Relaxed structures from a DFT study of these cases:
- the reaction Hf* + F* + HCl(g) → HfCl* + HF(g) at a top Hf atom (originally bonded to already come out onto the surface, 6.3 Å from its site, and has 6 F) on fluorinated monoclinic HfO2(-111), with 18.3 F per nm²
- the reaction HfCl* + 3 F* → Hf vacancy + HfF3Cl(g) at a top Hf atom (originally bonded to already come out onto the surface, 6.3 Å from its site, and has 6 F) on fluorinated monoclinic HfO2(-111), with 18.3 F per nm²
- the reaction Hf* + 4 F* → Hf vacancy + HfF4(g) at a top Hf atom (originally bonded to already come out onto the surface, 6.3 Å from its site, and has 6 F) on fluorinated monoclinic HfO2(-111), with 18.3 F per nm²
- the reaction Hf* + 4 F* + HCl(g) → Hf vacancy + HfF3Cl(g) + HF(g) at a top Hf atom (originally bonded to already come out onto the surface, 6.3 Å from its site, and has 6 F) on fluorinated monoclinic HfO2(-111), with 18.3 F per nm²
- the reaction Hf* + F* + SiCl4(g) → HfCl* + SiFCl3(g) at a top Hf atom (originally bonded to already come out onto the surface, 6.3 Å from its site, and has 6 F) on fluorinated monoclinic HfO2(-111), with 18.3 F per nm²
- the reaction Hf* + 4 F* + SiCl4(g) → Hf vacancy + HfF3Cl(g) + SiFCl3(g) at a top Hf atom (originally bonded to already come out onto the surface, 6.3 Å from its site, and has 6 F) on fluorinated monoclinic HfO2(-111), with 18.3 F per nm²
- a top Hf atom (originally bonded to already come out onto the surface, 6.3 Å from its site, and has 6 F) carrying 1 Cl (the surface has 1 F fewer) on fluorinated monoclinic HfO2(-111), with 18.3 F per nm²

They can include metastable forms and reference structures, such as a clean host or a free molecule. Learned potentials proposed many of the starting structures, and made any amorphous part.

A slab (ClF47Hf36O48), relaxed in r2SCAN+rVV10 with the first 48 atoms held:
132
Lattice="11.8704 0 0 -4.9449 11.0328 0 0 0 30" pbc="T T F"
F 9.338 1.95 6.002
F 3.736 5.632 6
F -1.868 9.308 6
F 6.496 1.331 6.55
F 0.893 5.012 6.549
F 7.156 8.689 6.55
F 2.478 2.904 6.79
F 8.741 6.584 6.793
F 3.136 10.257 6.793
F -0.059 2.375 6.91
F 6.208 6.051 6.912
F 0.603 9.726 6.913
F 7.902 3.656 7.112
F 2.297 7.333 7.113
F -3.308 11.009 7.113
F 10.588 0.273 7.436
F 4.982 3.952 7.436
F -0.624 7.63 7.437
O 4.238 0.622 7.831
Hf 9.644 2.478 7.787
O -1.368 4.301 7.831
Hf 4.039 6.155 7.787
O 4.898 7.978 7.832
Hf -1.566 9.832 7.787
Hf 6.326 0.195 8.047
Hf 0.721 3.875 8.045
Hf 6.986 7.552 8.046
Hf 3.796 2.488 8.232
Hf -1.809 6.166 8.234
Hf 4.457 9.844 8.233
F 8.348 0.873 8.5
F 2.743 4.551 8.499
F -2.862 8.229 8.502
Hf 0.484 0.349 8.714
Hf 6.749 4.027 8.713
Hf 1.143 7.705 8.713
F 1.806 2.053 8.871
O 5.873 2.157 8.941
F 8.072 5.729 8.873
O 0.267 5.835 8.941
F 2.467 9.407 8.875
O 6.533 9.512 8.942
O -0.677 2.062 9.205
O 5.588 5.74 9.205
O -0.017 9.419 9.206
O 8.494 3.226 9.455
O 2.889 6.904 9.455
O -2.716 10.583 9.456
O 3.811 2.915 10.169
O -1.795 6.592 10.173
O 4.472 10.267 10.172
O 6.601 0.203 10.479
O 0.996 3.881 10.477
O 7.263 7.555 10.484
O 0.211 0.249 10.817
O 6.477 3.929 10.816
O 0.871 7.607 10.815
Hf 5.502 1.972 11.087
Hf -0.101 5.65 11.086
Hf 6.165 9.327 11.092
O 4.209 0.418 11.265
Hf -0.297 2.312 11.299
O -1.394 4.097 11.259
Hf 5.976 5.988 11.303
O 4.872 7.774 11.27
Hf 0.367 9.666 11.298
O 9.629 1.683 11.533
Hf 8.532 3.472 11.513
O 4.028 5.363 11.54
Hf 2.925 7.15 11.512
O -1.579 9.036 11.539
Hf -2.68 10.823 11.513
Hf 8.343 0.13 11.714
Hf 2.737 3.811 11.71
Hf -2.869 7.48 11.723
O 1.756 1.854 11.983
O 8.028 5.524 11.996
O 2.422 9.208 11.988
O 7.242 1.903 12.336
O 1.638 5.583 12.331
O -3.965 9.254 12.338
O 4.422 2.859 12.632
O -1.17 6.535 12.64
O 5.093 10.223 12.64
O -0.276 2.552 13.358
O 6.014 6.236 13.356
O 0.4 9.912 13.352
O 2.652 0.052 13.601
O 8.939 3.721 13.597
O 3.311 7.405 13.605
F 0.172 0.053 13.941
O 2.364 3.627 13.851
F 6.423 3.733 13.916
O -3.236 7.288 13.867
F 0.832 7.411 13.93
O 3.029 10.98 13.854
Hf 1.491 1.762 14.074
Hf 7.759 5.419 14.102
Hf 2.154 9.116 14.088
F 5.488 1.22 14.305
F -0.101 4.884 14.34
F 6.157 8.581 14.317
Hf 4.433 3.291 14.567
Hf -1.155 6.968 14.571
Hf 5.104 10.658 14.576
Hf 7.506 1.909 14.737
Hf 1.925 5.589 14.755
Hf -3.69 9.255 14.761
O 9.595 1.497 14.974
O 4.008 5.163 14.953
Hf 4.862 6.987 15.034
O -1.601 8.834 14.96
Hf -0.752 10.661 15.034
Hf -1.414 3.305 15.064
F 3.244 1.83 15.372
F -2.331 5.494 15.37
F 3.916 9.193 15.373
F 0.347 2.135 15.679
F 6.6 5.81 15.697
F 0.998 9.485 15.691
F 8.232 3.459 15.843
F 2.714 7.079 15.903
F -2.894 10.741 15.904
F 5.75 2.871 16.005
F 0.179 6.56 16.01
F 6.425 10.234 16.016
F 7.346 0.777 16.24
F 1.783 4.446 16.252
F 8.014 8.116 16.258
F 4.507 0.155 16.816
F 5.171 7.515 16.818
Cl -1.163 3.756 17.356

A slab (ClF47Hf36O48), relaxed in r2SCAN+rVV10 with the first 48 atoms held:
132
Lattice="11.8704 0 0 -4.9449 11.0328 0 0 0 30" pbc="T T F"
F 9.338 1.95 6.002
F 3.736 5.632 6
F -1.868 9.308 6
F 6.496 1.331 6.55
F 0.893 5.012 6.549
F 7.156 8.689 6.55
F 2.478 2.904 6.79
F 8.741 6.584 6.793
F 3.136 10.257 6.793
F -0.059 2.375 6.91
F 6.208 6.051 6.912
F 0.603 9.726 6.913
F 7.902 3.656 7.112
F 2.297 7.333 7.113
F -3.308 11.009 7.113
F 10.588 0.273 7.436
F 4.982 3.952 7.436
F -0.624 7.63 7.437
O 4.238 0.622 7.831
Hf 9.644 2.478 7.787
O -1.368 4.301 7.831
Hf 4.039 6.155 7.787
O 4.898 7.978 7.832
Hf -1.566 9.832 7.787
Hf 6.326 0.195 8.047
Hf 0.721 3.875 8.045
Hf 6.986 7.552 8.046
Hf 3.796 2.488 8.232
Hf -1.809 6.166 8.234
Hf 4.457 9.844 8.233
F 8.348 0.873 8.5
F 2.743 4.551 8.499
F -2.862 8.229 8.502
Hf 0.484 0.349 8.714
Hf 6.749 4.027 8.713
Hf 1.143 7.705 8.713
F 1.806 2.053 8.871
O 5.873 2.157 8.941
F 8.072 5.729 8.873
O 0.267 5.835 8.941
F 2.467 9.407 8.875
O 6.533 9.512 8.942
O -0.677 2.062 9.205
O 5.588 5.74 9.205
O -0.017 9.419 9.206
O 8.494 3.226 9.455
O 2.889 6.904 9.455
O -2.716 10.583 9.456
O 3.808 2.922 10.172
O -1.797 6.582 10.173
O 4.477 10.264 10.164
O 6.598 0.216 10.477
O 0.992 3.884 10.492
O 7.271 7.536 10.484
O 0.209 0.25 10.814
O 6.484 3.931 10.819
O 0.868 7.607 10.814
Hf 5.476 1.987 11.108
Hf -0.093 5.653 11.087
Hf 6.176 9.317 11.082
O 4.2 0.421 11.248
Hf -0.292 2.313 11.298
O -1.4 4.1 11.298
Hf 5.974 5.981 11.307
O 4.88 7.771 11.254
Hf 0.367 9.677 11.302
O 9.622 1.686 11.541
Hf 8.532 3.474 11.511
O 4.026 5.37 11.531
Hf 2.927 7.162 11.512
Hf -2.682 10.821 11.513
O -1.571 9.034 11.556
Hf 8.345 0.114 11.68
Hf 2.756 3.811 11.735
Hf -2.868 7.475 11.723
O 1.755 1.849 11.978
O 8.042 5.504 12.036
O 2.403 9.22 11.975
O 1.65 5.596 12.344
O -3.963 9.246 12.323
O 7.23 1.911 12.353
O -1.174 6.545 12.624
O 5.109 10.211 12.614
O 4.431 2.867 12.657
O -0.273 2.554 13.353
O 5.999 6.2 13.356
O 0.436 10.025 13.359
O 2.647 0.043 13.597
O 3.338 7.485 13.571
O 8.841 3.642 13.689
O 3.075 10.973 13.803
F 0.181 0.042 13.912
O 2.333 3.619 13.862
O -3.242 7.291 13.869
F 0.817 7.467 13.876
Hf 1.487 1.743 14.068
F 6.378 3.698 14.148
Hf 7.724 5.425 14.141
Hf 2.151 9.138 14.105
F -0.107 4.9 14.263
F 6.164 8.568 14.304
F 5.488 1.356 14.476
Hf -1.156 6.995 14.543
Hf 5.133 10.641 14.548
Hf 7.61 1.881 14.597
Hf 4.351 3.331 14.667
Hf 1.884 5.612 14.739
Hf -3.674 9.254 14.762
O 3.943 5.246 14.886
O -1.586 8.861 14.926
O 9.653 1.473 14.965
Hf 4.828 7.031 15.036
Hf -1.351 3.309 15.064
Hf -0.743 10.699 15.054
F -2.296 5.508 15.325
F 3.179 1.787 15.371
F 3.919 9.231 15.387
F 0.337 2.082 15.69
F 6.579 5.958 15.708
F 0.965 9.466 15.692
F 2.634 7.176 15.829
F -2.894 10.729 15.914
F 0.191 6.548 15.961
F 6.456 10.208 15.993
F 7.301 0.74 16.104
F 1.801 4.456 16.234
F 8.059 8.122 16.268
F 5.188 3.169 16.372
Cl 8.15 3.485 16.45
F -0.86 3.954 16.769
F 4.478 0.122 16.858
F 5.038 7.502 16.851

A slab (ClF47Hf36O48), relaxed in r2SCAN+rVV10 with the first 48 atoms held:
132
Lattice="11.8704 0 0 -4.9449 11.0328 0 0 0 30" pbc="T T F"
F 9.338 1.95 6.002
F 3.736 5.632 6
F -1.868 9.308 6
F 6.496 1.331 6.55
F 0.893 5.012 6.549
F 7.156 8.689 6.55
F 2.478 2.904 6.79
F 8.741 6.584 6.793
F 3.136 10.257 6.793
F -0.059 2.375 6.91
F 6.208 6.051 6.912
F 0.603 9.726 6.913
F 7.902 3.656 7.112
F 2.297 7.333 7.113
F -3.308 11.009 7.113
F 10.588 0.273 7.436
F 4.982 3.952 7.436
F -0.624 7.63 7.437
O 4.238 0.622 7.831
Hf 9.644 2.478 7.787
O -1.368 4.301 7.831
Hf 4.039 6.155 7.787
O 4.898 7.978 7.832
Hf -1.566 9.832 7.787
Hf 6.326 0.195 8.047
Hf 0.721 3.875 8.045
Hf 6.986 7.552 8.046
Hf 3.796 2.488 8.232
Hf -1.809 6.166 8.234
Hf 4.457 9.844 8.233
F 8.348 0.873 8.5
F 2.743 4.551 8.499
F -2.862 8.229 8.502
Hf 0.484 0.349 8.714
Hf 6.749 4.027 8.713
Hf 1.143 7.705 8.713
F 1.806 2.053 8.871
O 5.873 2.157 8.941
F 8.072 5.729 8.873
O 0.267 5.835 8.941
F 2.467 9.407 8.875
O 6.533 9.512 8.942
O -0.677 2.062 9.205
O 5.588 5.74 9.205
O -0.017 9.419 9.206
O 8.494 3.226 9.455
O 2.889 6.904 9.455
O -2.716 10.583 9.456
O 3.808 2.911 10.171
O -1.794 6.584 10.168
O 4.471 10.273 10.171
O 6.599 0.202 10.479
O 0.992 3.874 10.479
O 7.258 7.556 10.47
O 0.209 0.254 10.816
O 6.473 3.925 10.814
O 0.871 7.605 10.816
Hf 5.502 1.972 11.089
Hf -0.099 5.646 11.084
Hf 6.163 9.327 11.086
O 4.21 0.419 11.277
Hf -0.296 2.308 11.313
O -1.389 4.088 11.285
Hf 5.969 5.989 11.289
O 4.869 7.776 11.265
Hf 0.369 9.665 11.301
O 9.634 1.683 11.548
Hf 8.527 3.468 11.513
O 4.022 5.36 11.527
Hf 2.923 7.146 11.51
O -1.576 9.038 11.534
Hf -2.681 10.824 11.513
Hf 8.339 0.127 11.719
Hf 2.737 3.808 11.717
Hf -2.868 7.487 11.703
O 1.754 1.856 11.985
O 8.02 5.528 11.972
O 2.426 9.204 11.986
O 7.245 1.902 12.33
O 1.635 5.573 12.328
O -3.963 9.26 12.313
O 4.426 2.867 12.639
O -1.177 6.528 12.626
O 5.095 10.225 12.639
O 5.988 6.22 13.34
O -0.263 2.528 13.424
O 0.41 9.91 13.352
O 2.641 0.044 13.616
O 8.916 3.743 13.603
O 3.31 7.393 13.597
O -3.248 7.301 13.825
F 0.186 0.028 13.939
O 2.366 3.624 13.878
F 6.435 3.722 13.939
F 0.83 7.402 13.915
O 3.027 10.969 13.857
Hf 1.504 1.755 14.089
Hf 7.741 5.443 14.068
Hf 2.155 9.104 14.09
F 5.499 1.208 14.3
F -0.117 4.886 14.34
F 6.165 8.553 14.283
Hf 4.446 3.295 14.574
Hf -1.162 6.947 14.56
Hf 5.121 10.654 14.57
Hf 7.501 1.88 14.768
Hf 1.921 5.6 14.759
Hf -3.676 9.232 14.752
O -1.579 8.812 14.91
O 9.581 1.482 14.965
O 4.005 5.166 14.968
Hf 4.859 6.99 15.032
Hf -0.742 10.646 15.046
Hf -1.467 3.333 15.068
F 3.292 1.798 15.356
F -2.404 5.538 15.364
F 3.937 9.185 15.361
F 6.592 5.803 15.68
F 0.999 9.461 15.693
F 8.294 3.382 15.906
F 2.705 7.114 15.886
F 5.77 2.853 16.012
F 0.174 6.566 16
F 6.448 10.149 15.997
F -2.804 10.628 15.956
F 8.043 8.058 16.227
F 7.344 0.735 16.26
Cl 0.44 1.969 16.262
F 1.799 4.532 16.307
F 4.562 0.161 16.816
F -1.22 4.011 16.824
F 5.166 7.5 16.821

A slab (ClF47Hf36O48), relaxed in r2SCAN+rVV10 with the first 48 atoms held:
132
Lattice="11.8704 0 0 -4.9449 11.0328 0 0 0 30" pbc="T T F"
F 9.338 1.95 6.002
F 3.736 5.632 6
F -1.868 9.308 6
F 6.496 1.331 6.55
F 0.893 5.012 6.549
F 7.156 8.689 6.55
F 2.478 2.904 6.79
F 8.741 6.584 6.793
F 3.136 10.257 6.793
F -0.059 2.375 6.91
F 6.208 6.051 6.912
F 0.603 9.726 6.913
F 7.902 3.656 7.112
F 2.297 7.333 7.113
F -3.308 11.009 7.113
F 10.588 0.273 7.436
F 4.982 3.952 7.436
F -0.624 7.63 7.437
O 4.238 0.622 7.831
Hf 9.644 2.478 7.787
O -1.368 4.301 7.831
Hf 4.039 6.155 7.787
O 4.898 7.978 7.832
Hf -1.566 9.832 7.787
Hf 6.326 0.195 8.047
Hf 0.721 3.875 8.045
Hf 6.986 7.552 8.046
Hf 3.796 2.488 8.232
Hf -1.809 6.166 8.234
Hf 4.457 9.844 8.233
F 8.348 0.873 8.5
F 2.743 4.551 8.499
F -2.862 8.229 8.502
Hf 0.484 0.349 8.714
Hf 6.749 4.027 8.713
Hf 1.143 7.705 8.713
F 1.806 2.053 8.871
O 5.873 2.157 8.941
F 8.072 5.729 8.873
O 0.267 5.835 8.941
F 2.467 9.407 8.875
O 6.533 9.512 8.942
O -0.677 2.062 9.205
O 5.588 5.74 9.205
O -0.017 9.419 9.206
O 8.494 3.226 9.455
O 2.889 6.904 9.455
O -2.716 10.583 9.456
O 3.794 2.906 10.178
O -1.793 6.593 10.174
O 4.478 10.285 10.163
O 6.59 0.212 10.474
O 0.998 3.875 10.462
O 7.264 7.557 10.485
O 0.211 0.257 10.801
O 6.478 3.933 10.819
O 0.869 7.605 10.818
Hf 5.496 1.984 11.089
Hf -0.102 5.657 11.095
Hf 6.156 9.322 11.088
Hf -0.285 2.303 11.214
O 4.866 7.771 11.24
O 4.204 0.429 11.284
O -1.381 4.092 11.272
Hf 5.97 5.984 11.302
Hf 0.363 9.671 11.294
Hf 8.542 3.484 11.546
Hf 2.923 7.143 11.514
O -1.585 9.05 11.544
Hf -2.69 10.854 11.542
O 9.655 1.69 11.564
O 4.016 5.355 11.551
Hf 8.339 0.135 11.703
Hf 2.719 3.791 11.749
Hf -2.866 7.493 11.717
O 8.037 5.535 11.993
O 2.42 9.218 11.97
O 1.69 1.868 12.068
O 7.247 1.917 12.323
O 1.622 5.565 12.345
O -3.976 9.273 12.333
O 4.413 2.868 12.642
O 5.074 10.213 12.622
O -1.165 6.542 12.65
F -0.316 2.636 13.276
O 6.018 6.25 13.346
O 0.414 9.9 13.349
O 8.892 3.724 13.646
O 3.344 7.443 13.573
O -2.289 11.022 13.62
F 0.124 0.16 13.83
O 3.031 11 13.836
O 2.338 3.624 13.914
F 6.411 3.765 13.925
O -3.223 7.319 13.856
F 0.836 7.408 13.95
Hf 7.776 5.443 14.099
Hf 2.179 9.117 14.083
F 5.514 1.245 14.301
Hf 1.486 1.745 14.285
F 6.172 8.606 14.29
F -0.157 4.846 14.416
Hf 5.096 10.711 14.547
Hf 4.435 3.331 14.576
Hf -1.169 7.002 14.583
Hf 7.544 1.965 14.698
Hf -3.691 9.32 14.715
Hf 1.889 5.577 14.812
O 9.597 1.549 14.945
O 3.982 5.202 14.958
Hf 4.869 7.016 15.008
O -1.611 8.869 15.013
Hf -0.707 10.669 15.003
F 3.307 1.821 15.383
Hf -1.4 3.339 15.401
F -2.357 5.554 15.429
F 3.937 9.227 15.359
O 0.241 2.289 15.617
F 6.603 5.837 15.685
F 1.032 9.517 15.686
F -3.051 10.926 15.83
F 8.235 3.44 15.939
F 2.676 7.148 15.854
F 5.718 2.918 16.021
F 0.151 6.567 16.03
F 6.428 10.273 15.954
F 7.355 0.826 16.206
F 8.016 8.2 16.229
F 1.795 4.519 16.362
F 4.413 0.058 16.832
F 5.144 7.521 16.804
Cl -1.3 3.864 17.657

A slab (ClF47Hf36O48), relaxed in r2SCAN+rVV10 with the first 48 atoms held:
132
Lattice="11.8704 0 0 -4.9449 11.0328 0 0 0 30" pbc="T T F"
F 9.338 1.95 6.002
F 3.736 5.632 6
F -1.868 9.308 6
F 6.496 1.331 6.55
F 0.893 5.012 6.549
F 7.156 8.689 6.55
F 2.478 2.904 6.79
F 8.741 6.584 6.793
F 3.136 10.257 6.793
F -0.059 2.375 6.91
F 6.208 6.051 6.912
F 0.603 9.726 6.913
F 7.902 3.656 7.112
F 2.297 7.333 7.113
F -3.308 11.009 7.113
F 10.588 0.273 7.436
F 4.982 3.952 7.436
F -0.624 7.63 7.437
O 4.238 0.622 7.831
Hf 9.644 2.478 7.787
O -1.368 4.301 7.831
Hf 4.039 6.155 7.787
O 4.898 7.978 7.832
Hf -1.566 9.832 7.787
Hf 6.326 0.195 8.047
Hf 0.721 3.875 8.045
Hf 6.986 7.552 8.046
Hf 3.796 2.488 8.232
Hf -1.809 6.166 8.234
Hf 4.457 9.844 8.233
F 8.348 0.873 8.5
F 2.743 4.551 8.499
F -2.862 8.229 8.502
Hf 0.484 0.349 8.714
Hf 6.749 4.027 8.713
Hf 1.143 7.705 8.713
F 1.806 2.053 8.871
O 5.873 2.157 8.941
F 8.072 5.729 8.873
O 0.267 5.835 8.941
F 2.467 9.407 8.875
O 6.533 9.512 8.942
O -0.677 2.062 9.205
O 5.588 5.74 9.205
O -0.017 9.419 9.206
O 8.494 3.226 9.455
O 2.889 6.904 9.455
O -2.716 10.583 9.456
O 3.793 2.9 10.184
O -1.786 6.576 10.184
O 4.482 10.309 10.159
O 6.604 0.191 10.484
O 1.016 3.876 10.531
O 7.261 7.561 10.488
O 0.217 0.27 10.804
O 6.475 3.944 10.819
O 0.881 7.611 10.825
Hf 5.485 1.982 11.108
Hf -0.105 5.651 11.113
Hf 6.151 9.338 11.104
O 4.848 7.784 11.206
O 4.206 0.411 11.251
Hf -0.276 2.306 11.258
O -1.38 4.087 11.286
Hf 5.969 6.001 11.301
Hf 0.374 9.68 11.309
Hf 8.536 3.507 11.523
Hf 2.935 7.168 11.481
O -1.566 9.028 11.548
Hf -2.672 10.825 11.504
O 9.672 1.7 11.619
O 4.003 5.368 11.556
Hf 8.377 0.114 11.719
Hf -2.864 7.475 11.724
Hf 2.799 3.755 11.796
O 8.023 5.553 11.982
O 2.435 9.225 12.007
O 1.75 1.821 12.074
O 7.24 1.899 12.28
O -3.97 9.278 12.303
O 1.619 5.599 12.383
O 5.076 10.161 12.631
O 4.475 2.833 12.682
O -1.145 6.499 12.697
F -0.146 2.672 13.341
O 5.975 6.348 13.322
O 0.443 9.981 13.371
O 8.697 3.692 13.59
O 3.21 7.361 13.584
O -2.261 10.977 13.585
O -3.218 7.361 13.834
O 8.029 0.02 13.92
O 2.39 3.656 13.928
Hf 7.628 5.402 14.085
Hf 2.155 9.155 14.101
O 0.175 0.123 14.188
Hf 1.502 1.623 14.173
F 0.73 7.444 14.273
Hf 7.688 2.116 14.445
O 6.445 3.774 14.53
Hf 2.098 5.689 14.477
F 6.198 8.738 14.502
F 5.637 1.318 14.625
Hf -1.321 6.911 14.648
Hf -3.57 9.378 14.576
Hf 5.18 10.762 14.633
F 9.761 1.686 14.712
Hf 4.509 3.371 14.774
F -0.004 5.102 14.783
O 4.051 5.305 14.916
O -1.508 8.846 14.99
Hf 4.877 7.127 15.135
Hf -0.689 10.703 15.112
F 3.313 1.703 15.227
F 3.946 9.141 15.269
F 9.248 5.547 15.414
F 6.654 6.19 15.712
F 1.145 9.72 15.741
F 0.68 2.486 15.905
F 2.586 7.169 15.854
F -2.875 10.86 15.875
F 7.983 8.5 16.233
F 7.68 1.811 16.311
F 1.862 4.751 16.352
F 5.677 10.641 16.465
F 4.727 3.202 16.65
F 10.103 3.484 16.721
F 4.427 0.043 16.949
Hf -0.019 4.135 16.95
F 4.936 7.427 16.985
Cl -0.528 6.579 17.169
F 0.377 3.745 18.72

A slab (ClF47Hf36O48), relaxed in r2SCAN+rVV10 with the first 48 atoms held:
132
Lattice="11.8704 0 0 -4.9449 11.0328 0 0 0 30" pbc="T T F"
F 9.338 1.95 6.002
F 3.736 5.632 6
F -1.868 9.308 6
F 6.496 1.331 6.55
F 0.893 5.012 6.549
F 7.156 8.689 6.55
F 2.478 2.904 6.79
F 8.741 6.584 6.793
F 3.136 10.257 6.793
F -0.059 2.375 6.91
F 6.208 6.051 6.912
F 0.603 9.726 6.913
F 7.902 3.656 7.112
F 2.297 7.333 7.113
F -3.308 11.009 7.113
F 10.588 0.273 7.436
F 4.982 3.952 7.436
F -0.624 7.63 7.437
O 4.238 0.622 7.831
Hf 9.644 2.478 7.787
O -1.368 4.301 7.831
Hf 4.039 6.155 7.787
O 4.898 7.978 7.832
Hf -1.566 9.832 7.787
Hf 6.326 0.195 8.047
Hf 0.721 3.875 8.045
Hf 6.986 7.552 8.046
Hf 3.796 2.488 8.232
Hf -1.809 6.166 8.234
Hf 4.457 9.844 8.233
F 8.348 0.873 8.5
F 2.743 4.551 8.499
F -2.862 8.229 8.502
Hf 0.484 0.349 8.714
Hf 6.749 4.027 8.713
Hf 1.143 7.705 8.713
F 1.806 2.053 8.871
O 5.873 2.157 8.941
F 8.072 5.729 8.873
O 0.267 5.835 8.941
F 2.467 9.407 8.875
O 6.533 9.512 8.942
O -0.677 2.062 9.205
O 5.588 5.74 9.205
O -0.017 9.419 9.206
O 8.494 3.226 9.455
O 2.889 6.904 9.455
O -2.716 10.583 9.456
O 3.792 2.896 10.183
O -1.788 6.571 10.186
O 4.483 10.306 10.161
O 6.601 0.191 10.484
O 1.014 3.872 10.53
O 7.262 7.563 10.491
O 0.218 0.269 10.805
O 6.474 3.943 10.819
O 0.88 7.611 10.824
Hf 5.486 1.98 11.107
Hf -0.106 5.652 11.114
Hf 6.152 9.339 11.108
O 4.848 7.786 11.211
O 4.206 0.409 11.263
Hf -0.279 2.306 11.253
O -1.379 4.089 11.297
Hf 5.968 6.003 11.303
Hf 0.372 9.678 11.307
Hf 8.534 3.508 11.524
Hf 2.934 7.168 11.479
O -1.572 9.027 11.539
Hf -2.672 10.818 11.509
O 9.667 1.702 11.604
O 4.004 5.366 11.552
Hf 8.382 0.114 11.719
Hf -2.866 7.474 11.73
Hf 2.801 3.754 11.791
O 8.019 5.553 11.983
O 2.435 9.227 12
O 1.749 1.816 12.079
O 7.24 1.897 12.28
O -3.972 9.277 12.316
O 1.624 5.6 12.373
O 5.089 10.174 12.636
O 4.474 2.831 12.678
O -1.135 6.516 12.698
F -0.165 2.633 13.336
O 5.966 6.351 13.324
O 0.424 9.944 13.375
O 8.689 3.694 13.592
O 3.193 7.362 13.583
O -2.271 10.966 13.604
O -3.217 7.348 13.837
O 8.02 0.009 13.911
O 2.389 3.647 13.925
Hf 7.607 5.396 14.088
Hf 2.15 9.159 14.092
Hf 1.493 1.624 14.168
O 0.188 0.104 14.265
Hf 7.68 2.106 14.438
F 0.741 7.41 14.373
O 6.436 3.756 14.529
Hf 2.107 5.678 14.465
F 6.188 8.732 14.523
F 5.613 1.299 14.611
F -0.005 5.024 14.636
Hf -3.562 9.351 14.596
F 9.753 1.672 14.668
Hf -1.316 6.869 14.659
Hf 5.177 10.75 14.654
Hf 4.501 3.346 14.776
O 4.056 5.283 14.904
O -1.491 8.798 15.022
Hf -0.699 10.677 15.14
Hf 4.86 7.119 15.163
F 3.28 1.694 15.251
F 3.934 9.139 15.273
F 9.203 5.555 15.436
F 6.625 6.156 15.723
F 1.15 9.709 15.744
F 0.651 2.526 15.888
F 2.674 7.13 15.875
F -2.806 10.772 15.927
F 7.968 8.462 16.243
F 7.671 1.749 16.295
F 1.776 4.817 16.338
F 5.609 10.683 16.503
F 10.023 3.453 16.59
F -0.595 6.206 16.63
F 4.733 3.19 16.651
Hf -0.141 4.201 16.819
F 4.478 0.082 16.956
F 4.987 7.48 16.999
Cl 0.229 3.936 19.058

A slab (ClF47Hf36O48), relaxed in r2SCAN+rVV10 with the first 48 atoms held:
132
Lattice="11.8704 0 0 -4.9449 11.0328 0 0 0 30" pbc="T T F"
F 9.338 1.95 6.002
F 3.736 5.632 6
F -1.868 9.308 6
F 6.496 1.331 6.55
F 0.893 5.012 6.549
F 7.156 8.689 6.55
F 2.478 2.904 6.79
F 8.741 6.584 6.793
F 3.136 10.257 6.793
F -0.059 2.375 6.91
F 6.208 6.051 6.912
F 0.603 9.726 6.913
F 7.902 3.656 7.112
F 2.297 7.333 7.113
F -3.308 11.009 7.113
F 10.588 0.273 7.436
F 4.982 3.952 7.436
F -0.624 7.63 7.437
O 4.238 0.622 7.831
Hf 9.644 2.478 7.787
O -1.368 4.301 7.831
Hf 4.039 6.155 7.787
O 4.898 7.978 7.832
Hf -1.566 9.832 7.787
Hf 6.326 0.195 8.047
Hf 0.721 3.875 8.045
Hf 6.986 7.552 8.046
Hf 3.796 2.488 8.232
Hf -1.809 6.166 8.234
Hf 4.457 9.844 8.233
F 8.348 0.873 8.5
F 2.743 4.551 8.499
F -2.862 8.229 8.502
Hf 0.484 0.349 8.714
Hf 6.749 4.027 8.713
Hf 1.143 7.705 8.713
F 1.806 2.053 8.871
O 5.873 2.157 8.941
F 8.072 5.729 8.873
O 0.267 5.835 8.941
F 2.467 9.407 8.875
O 6.533 9.512 8.942
O -0.677 2.062 9.205
O 5.588 5.74 9.205
O -0.017 9.419 9.206
O 8.494 3.226 9.455
O 2.889 6.904 9.455
O -2.716 10.583 9.456
O 3.786 2.911 10.192
O -1.782 6.584 10.167
O 4.486 10.312 10.161
O 6.585 0.204 10.481
O 1.009 3.853 10.521
O 7.277 7.561 10.467
O 0.217 0.264 10.795
O 6.48 3.944 10.818
O 0.873 7.616 10.819
Hf 5.461 2.008 11.123
Hf -0.066 5.646 11.114
Hf 6.138 9.316 11.069
Hf -0.278 2.304 11.25
O 4.868 7.767 11.152
O 4.199 0.418 11.296
O -1.377 4.086 11.292
Hf 5.973 5.996 11.294
Hf 0.386 9.669 11.304
Hf 8.543 3.505 11.522
Hf 2.933 7.145 11.521
Hf -2.668 10.846 11.469
O 9.664 1.687 11.622
O 4.046 5.356 11.557
O -1.577 9.053 11.576
Hf 8.346 0.114 11.705
Hf -2.85 7.452 11.691
Hf 2.779 3.801 11.833
O 8.026 5.549 11.995
O 2.43 9.236 11.974
O 1.761 1.815 12.056
O 7.227 1.908 12.278
O 1.668 5.593 12.312
O -3.965 9.276 12.282
O -1.186 6.535 12.62
O 5.086 10.118 12.635
O 4.446 2.837 12.721
F -0.197 2.617 13.336
O 5.991 6.348 13.338
O 0.492 9.984 13.357
O 3.446 7.54 13.512
O 8.693 3.683 13.609
O -2.306 10.942 13.714
O 8.061 0.035 13.886
O -3.246 7.355 13.851
O 2.317 3.62 13.98
F 0.818 7.483 13.955
O 0.188 0.09 14.068
Hf 7.649 5.4 14.112
Hf 2.236 9.103 14.099
Hf 1.468 1.686 14.164
F -0.073 5.016 14.292
Hf 7.674 2.125 14.44
Hf -3.521 9.361 14.37
O 6.404 3.793 14.522
Hf 5.207 10.762 14.545
Hf -1.207 6.857 14.583
F 5.648 1.316 14.654
F 6.335 8.765 14.74
F 9.761 1.667 14.761
Hf 4.453 3.38 14.813
Hf 1.795 5.541 14.944
O 3.915 5.297 14.992
Hf 4.834 7.071 15.042
O -1.549 8.831 14.963
Hf -0.588 10.657 15.025
F 3.282 1.601 15.266
F 4.015 9.233 15.326
F 9.341 5.565 15.428
F 6.708 6.242 15.717
F 2.54 7.316 15.729
F 1.209 9.764 15.732
F 0.691 1.817 16.011
F 0.116 6.575 16.084
F -3.574 10.161 16.233
F 7.697 1.903 16.319
F 1.731 4.478 16.48
F 5.795 10.839 16.491
F 4.77 3.104 16.653
F 4.883 7.421 16.901
F -0.842 10.732 16.884
Hf 0.438 0.508 17.798
F 2.149 1.153 18.212
Cl 10.876 2.012 18.825
F 7.255 9.993 18.851
